Relaxed structures from a DFT study of MgCp2 adsorbed on β-Si3N4(0001) with 6.0 F and 6.0 NH per nm²

They can include metastable forms and reference structures, such as a clean host or a free molecule. Learned potentials proposed many of the starting structures, and made any amorphous part.

A slab (C10F9H37MgN60Si45), relaxed in r2SCAN+rVV10 with the first 60 atoms held:
162
Lattice="13.1581 0 0 -6.5791 11.3953 0 0 0 29" pbc="T T F"
H 10.907 0.976 5
H 6.859 1.361 5
H 1.971 1.461 5
H 4.328 4.775 5
H 0.28 5.159 5
H 8.55 5.26 5
H -2.251 8.573 5
H 6.859 8.957 5
H 1.971 9.058 5
H 4.546 1.866 5.36
H -0.657 2.727 5.36
H 9.268 3.005 5.359
H -2.033 5.664 5.36
H 5.922 6.525 5.36
H 2.689 6.803 5.359
H 4.546 9.463 5.36
H -0.657 10.323 5.36
H -3.89 10.602 5.359
N 8.772 0 6.197
Si 10.487 0.212 6.197
Si 7.731 1.379 6.197
Si 1.52 2.207 6.197
N -0.203 2.392 6.197
N 4.609 2.426 6.197
N 8.752 2.779 6.197
N 2.193 3.798 6.197
Si 3.908 4.011 6.197
Si 1.152 5.177 6.197
Si 8.099 6.006 6.197
N -1.97 6.225 6.197
N 6.376 6.191 6.197
N 2.173 6.577 6.197
N -4.386 7.597 6.197
Si -2.672 7.809 6.197
Si 7.731 8.975 6.197
Si 1.52 9.804 6.197
N -0.203 9.989 6.197
N 4.609 10.023 6.197
N -4.406 10.375 6.197
N 4.386 0 7.649
N 10.985 1.02 7.649
N 1.97 1.372 7.649
N 6.782 1.406 7.649
Si 5.059 1.591 7.649
Si -1.152 2.42 7.649
Si 9.251 3.586 7.649
N -2.193 3.799 7.649
N 4.406 4.818 7.649
N 0.203 5.205 7.649
N 8.549 5.171 7.649
Si -1.52 5.389 7.649
Si 5.427 6.218 7.649
Si 2.672 7.384 7.649
N 4.386 7.597 7.649
N -2.173 8.617 7.649
N 1.97 8.969 7.649
N 6.782 9.003 7.649
Si 5.059 9.188 7.649
Si -1.152 10.017 7.649
Si -3.908 11.183 7.649
N 8.771 0.001 9.104
Si 10.488 0.203 9.093
Si 7.739 1.387 9.094
Si 1.509 2.21 9.093
N -0.22 2.387 9.108
N 4.622 2.416 9.104
N 8.756 2.796 9.105
N 2.192 3.798 9.104
Si 3.909 3.999 9.092
Si 1.159 5.183 9.092
Si 8.089 6.008 9.093
N -1.958 6.215 9.106
N 6.361 6.182 9.104
N 2.175 6.591 9.102
N -4.387 7.596 9.103
Si -2.671 7.799 9.09
Si 7.739 8.982 9.092
Si 1.509 9.808 9.092
N -0.219 9.985 9.104
N 4.62 10.012 9.102
N -4.404 10.392 9.105
N 10.949 1.024 10.539
N 1.998 1.402 10.538
N 6.794 1.377 10.539
N 4.37 4.823 10.537
N 0.214 5.17 10.538
N 8.573 5.196 10.539
N -2.214 8.632 10.53
N 1.991 8.992 10.535
N 6.792 8.968 10.534
Si 5.078 1.591 10.572
Si -1.163 2.403 10.577
Si 9.244 3.6 10.576
Si -1.503 5.389 10.574
Si 5.415 6.201 10.568
Si 2.666 7.401 10.565
Si 5.076 9.18 10.565
Si -1.163 10.005 10.569
Si -3.914 11.201 10.571
N 4.386 0.002 10.675
N -2.193 3.8 10.678
N 4.386 7.593 10.663
N 4.611 2.5 11.948
N 6.434 6.154 11.943
N -1.961 6.313 11.945
N 2.119 6.54 11.94
N -0.144 9.947 11.945
N 4.604 10.079 11.938
N -4.474 10.344 11.945
Si 10.464 0.214 11.98
Si 7.73 1.349 11.984
Si 1.54 2.216 11.984
N -0.146 2.345 11.953
N 8.699 2.737 11.952
Si 3.883 4.027 11.982
Si 1.152 5.153 11.979
Si 8.121 6.02 11.979
Si -2.698 7.836 11.974
Si 7.724 8.951 11.98
Si 1.543 9.81 11.982
N 2.189 3.797 12.137
N -4.388 7.6 12.131
N 2.191 11.389 12.133
H 4.635 1.975 12.813
H -0.627 2.477 12.837
H 9.204 2.954 12.806
H -1.898 5.818 12.828
H 5.968 6.395 12.809
H 2.559 6.827 12.805
H 4.647 9.565 12.809
H -0.607 10.205 12.808
H -4.038 10.63 12.813
F -2.244 8.688 13.243
F 10.942 1.022 13.26
F 6.766 1.323 13.254
F 2.04 1.401 13.261
F 4.341 4.87 13.257
F 0.205 5.166 13.262
F 8.608 5.209 13.261
F 6.769 8.925 13.257
F 2.034 8.986 13.256
H -2.177 3.992 13.611
C 10.986 3.626 14.628
H 0.004 3.327 15.044
H -0.758 7.462 15.027
H 8.815 3.576 15.152
C -1.023 3.257 15.374
C 9.841 3.392 15.434
H -3.421 7.577 15.378
C -1.289 7.224 15.937
C -2.695 7.281 16.122
Mg -2.036 5.07 16.409
C -1.457 2.807 16.645
C 10.287 2.891 16.682
C -0.704 6.808 17.16
H 0.353 6.683 17.347
H -0.82 2.455 17.442
H 9.655 2.614 17.513
C -2.978 6.899 17.459
H -3.958 6.855 17.912
C -1.747 6.608 18.102
H -1.623 6.309 19.133

A slab (C10F9H37MgN60Si45), relaxed in r2SCAN+rVV10 with the first 60 atoms held:
162
Lattice="13.1581 0 0 -6.5791 11.3953 0 0 0 29" pbc="T T F"
H 10.907 0.976 5
H 6.859 1.361 5
H 1.971 1.461 5
H 4.328 4.775 5
H 0.28 5.159 5
H 8.55 5.26 5
H -2.251 8.573 5
H 6.859 8.957 5
H 1.971 9.058 5
H 4.546 1.866 5.36
H -0.657 2.727 5.36
H 9.268 3.005 5.359
H -2.033 5.664 5.36
H 5.922 6.525 5.36
H 2.689 6.803 5.359
H 4.546 9.463 5.36
H -0.657 10.323 5.36
H -3.89 10.602 5.359
N 8.772 0 6.197
Si 10.487 0.212 6.197
Si 7.731 1.379 6.197
Si 1.52 2.207 6.197
N -0.203 2.392 6.197
N 4.609 2.426 6.197
N 8.752 2.779 6.197
N 2.193 3.798 6.197
Si 3.908 4.011 6.197
Si 1.152 5.177 6.197
Si 8.099 6.006 6.197
N -1.97 6.225 6.197
N 6.376 6.191 6.197
N 2.173 6.577 6.197
N -4.386 7.597 6.197
Si -2.672 7.809 6.197
Si 7.731 8.975 6.197
Si 1.52 9.804 6.197
N -0.203 9.989 6.197
N 4.609 10.023 6.197
N -4.406 10.375 6.197
N 4.386 0 7.649
N 10.985 1.02 7.649
N 1.97 1.372 7.649
N 6.782 1.406 7.649
Si 5.059 1.591 7.649
Si -1.152 2.42 7.649
Si 9.251 3.586 7.649
N -2.193 3.799 7.649
N 4.406 4.818 7.649
N 0.203 5.205 7.649
N 8.549 5.171 7.649
Si -1.52 5.389 7.649
Si 5.427 6.218 7.649
Si 2.672 7.384 7.649
N 4.386 7.597 7.649
N -2.173 8.617 7.649
N 1.97 8.969 7.649
N 6.782 9.003 7.649
Si 5.059 9.188 7.649
Si -1.152 10.017 7.649
Si -3.908 11.183 7.649
N 8.773 0.001 9.103
Si 10.49 0.203 9.093
Si 7.739 1.385 9.091
Si 1.508 2.211 9.094
N -0.22 2.386 9.104
N 4.62 2.415 9.104
N 8.756 2.794 9.106
N 2.192 3.798 9.104
Si 3.908 4 9.092
Si 1.159 5.184 9.093
Si 8.09 6.01 9.092
N -1.958 6.213 9.107
N 6.362 6.185 9.102
N 2.177 6.592 9.103
N -4.385 7.597 9.104
Si -2.668 7.798 9.093
Si 7.74 8.982 9.092
Si 1.509 9.809 9.092
N -0.219 9.983 9.105
N 4.623 10.015 9.103
N -4.404 10.392 9.104
N 10.952 1.028 10.539
N 1.988 1.397 10.539
N 6.789 1.364 10.531
N 4.373 4.826 10.535
N 0.217 5.174 10.54
N 8.575 5.198 10.537
N -2.211 8.625 10.538
N 1.996 8.996 10.535
N 6.796 8.969 10.537
Si 5.074 1.587 10.569
Si -1.161 2.408 10.575
Si 9.243 3.602 10.573
Si -1.5 5.389 10.577
Si 5.416 6.205 10.566
Si 2.67 7.404 10.565
Si 5.08 9.186 10.567
Si -1.164 10.002 10.572
Si -3.917 11.199 10.572
N 4.383 -0.001 10.674
N -2.193 3.799 10.677
N 4.39 7.599 10.662
N 4.614 2.499 11.944
N 8.673 2.744 11.944
N 6.436 6.159 11.94
N 2.127 6.547 11.939
N -0.142 9.947 11.946
N 4.61 10.091 11.942
N -4.471 10.341 11.948
Si 10.465 0.225 11.98
Si 7.722 1.345 11.975
Si 1.545 2.224 11.983
N -0.141 2.369 11.95
Si 3.889 4.029 11.981
Si 1.16 5.16 11.981
Si 8.121 6.019 11.977
N -1.962 6.297 11.954
Si -2.689 7.823 11.985
Si 7.728 8.946 11.982
Si 1.545 9.812 11.98
N 2.198 3.802 12.133
N -4.384 7.595 12.136
N 2.192 11.394 12.132
H 4.628 1.971 12.809
H -0.576 2.723 12.796
H 9.055 3.058 12.828
H -1.859 5.804 12.836
H 5.968 6.389 12.808
H 2.547 6.844 12.811
H 4.638 9.568 12.808
H -0.608 10.181 12.815
H -4.028 10.623 12.813
F 6.762 1.323 13.248
F 10.926 1.044 13.265
F 2.046 1.402 13.255
F 4.357 4.865 13.256
F 0.221 5.17 13.26
F 8.59 5.191 13.258
F -2.234 8.667 13.259
F 6.77 8.923 13.257
F 2.046 8.999 13.257
H 10.793 3.657 13.638
C -2.024 3.824 14.65
H -0.662 2.087 15.018
H 8.588 0.582 15.136
H -3.063 5.717 15.221
H 7.125 2.816 15.444
C -1.113 3.005 15.368
C -2.382 4.919 15.479
C 8.527 1.184 16.032
C 7.758 2.364 16.194
Mg 9.995 2.944 16.443
C -0.918 3.59 16.642
C -1.703 4.768 16.712
C 9.197 0.925 17.254
H -0.277 3.207 17.422
H 9.851 0.089 17.455
C 7.952 2.836 17.518
H -1.765 5.441 17.555
H 7.489 3.708 17.956
C 8.842 1.945 18.174
H 9.173 2.019 19.2

A slab (C10F9H37MgN60Si45), relaxed in r2SCAN+rVV10 with the first 60 atoms held:
162
Lattice="13.1581 0 0 -6.5791 11.3953 0 0 0 29" pbc="T T F"
H 10.907 0.976 5
H 6.859 1.361 5
H 1.971 1.461 5
H 4.328 4.775 5
H 0.28 5.159 5
H 8.55 5.26 5
H -2.251 8.573 5
H 6.859 8.957 5
H 1.971 9.058 5
H 4.546 1.866 5.36
H -0.657 2.727 5.36
H 9.268 3.005 5.359
H -2.033 5.664 5.36
H 5.922 6.525 5.36
H 2.689 6.803 5.359
H 4.546 9.463 5.36
H -0.657 10.323 5.36
H -3.89 10.602 5.359
N 8.772 0 6.197
Si 10.487 0.212 6.197
Si 7.731 1.379 6.197
Si 1.52 2.207 6.197
N -0.203 2.392 6.197
N 4.609 2.426 6.197
N 8.752 2.779 6.197
N 2.193 3.798 6.197
Si 3.908 4.011 6.197
Si 1.152 5.177 6.197
Si 8.099 6.006 6.197
N -1.97 6.225 6.197
N 6.376 6.191 6.197
N 2.173 6.577 6.197
N -4.386 7.597 6.197
Si -2.672 7.809 6.197
Si 7.731 8.975 6.197
Si 1.52 9.804 6.197
N -0.203 9.989 6.197
N 4.609 10.023 6.197
N -4.406 10.375 6.197
N 4.386 0 7.649
N 10.985 1.02 7.649
N 1.97 1.372 7.649
N 6.782 1.406 7.649
Si 5.059 1.591 7.649
Si -1.152 2.42 7.649
Si 9.251 3.586 7.649
N -2.193 3.799 7.649
N 4.406 4.818 7.649
N 0.203 5.205 7.649
N 8.549 5.171 7.649
Si -1.52 5.389 7.649
Si 5.427 6.218 7.649
Si 2.672 7.384 7.649
N 4.386 7.597 7.649
N -2.173 8.617 7.649
N 1.97 8.969 7.649
N 6.782 9.003 7.649
Si 5.059 9.188 7.649
Si -1.152 10.017 7.649
Si -3.908 11.183 7.649
N 8.771 0.001 9.103
Si 10.488 0.202 9.092
Si 7.737 1.386 9.092
Si 1.51 2.211 9.093
N -0.218 2.387 9.103
N 4.622 2.415 9.106
N 8.754 2.795 9.104
N 2.193 3.799 9.103
Si 3.91 3.999 9.093
Si 1.16 5.183 9.092
Si 8.088 6.01 9.092
N -1.959 6.215 9.103
N 6.36 6.185 9.105
N 2.176 6.592 9.104
N -4.386 7.597 9.103
Si -2.67 7.8 9.091
Si 7.738 8.982 9.093
Si 1.51 9.809 9.09
N -0.219 9.983 9.106
N 4.621 10.013 9.104
N -4.402 10.391 9.106
N 10.95 1.029 10.534
N 1.995 1.401 10.537
N 6.792 1.373 10.538
N 4.371 4.825 10.538
N 0.213 5.171 10.535
N 8.573 5.198 10.536
N -2.21 8.625 10.536
N 2.002 8.997 10.531
N 6.791 8.964 10.536
Si 5.075 1.59 10.576
Si -1.164 2.408 10.567
Si 9.243 3.604 10.568
Si -1.503 5.386 10.567
Si 5.416 6.203 10.572
Si 2.664 7.4 10.571
Si 5.076 9.185 10.57
Si -1.16 10.001 10.575
Si -3.915 11.2 10.574
N 4.388 -0.001 10.679
N 10.963 3.799 10.667
N 4.385 7.596 10.675
N -0.146 2.36 11.941
N 8.689 2.747 11.944
N 6.436 6.149 11.947
N -1.971 6.294 11.941
N 2.101 6.548 11.947
N -0.133 9.934 11.948
N 4.616 10.099 11.945
N -4.476 10.346 11.948
Si 10.468 0.232 11.98
Si 7.73 1.353 11.979
Si 1.54 2.223 11.98
N 4.607 2.498 11.952
Si 3.883 4.028 11.984
Si 1.144 5.151 11.982
Si 8.123 6.016 11.981
Si -2.698 7.821 11.974
Si 7.726 8.951 11.981
Si 1.555 9.816 11.974
N 8.775 0.003 12.13
N 2.19 3.802 12.132
N 8.768 7.598 12.131
H 4.584 1.966 12.816
H -0.612 2.587 12.811
H 9.132 3.03 12.81
H -1.943 5.772 12.808
H 5.967 6.376 12.815
H 2.55 6.822 12.813
H 4.64 9.575 12.811
H -0.594 10.151 12.824
H -4.112 10.693 12.828
F 2.076 9 13.242
F 10.924 1.073 13.255
F 6.777 1.332 13.257
F 2.022 1.403 13.254
F 4.341 4.878 13.252
F 0.182 5.131 13.252
F 8.624 5.201 13.256
F -2.228 8.644 13.254
F 6.775 8.931 13.262
H -2.079 11.262 13.732
H 0.078 7.85 14.466
C -2.304 11.297 14.789
H -4.019 9.87 14.995
C -3.336 10.576 15.446
C 0.016 8.1 15.515
H 5.763 1.371 15.561
C 4.936 0.706 15.753
H 1.674 9.568 15.779
H -1.678 6.836 16.227
C 0.857 9.009 16.208
Mg -1.307 9.848 16.299
C -0.911 7.565 16.444
C -3.309 10.935 16.815
C 4.317 0.476 17.006
C 0.449 9.032 17.567
H -3.974 10.56 17.58
C -0.642 8.138 17.713
H 4.59 0.94 17.942
H 0.902 9.616 18.355
H -1.167 7.923 18.633
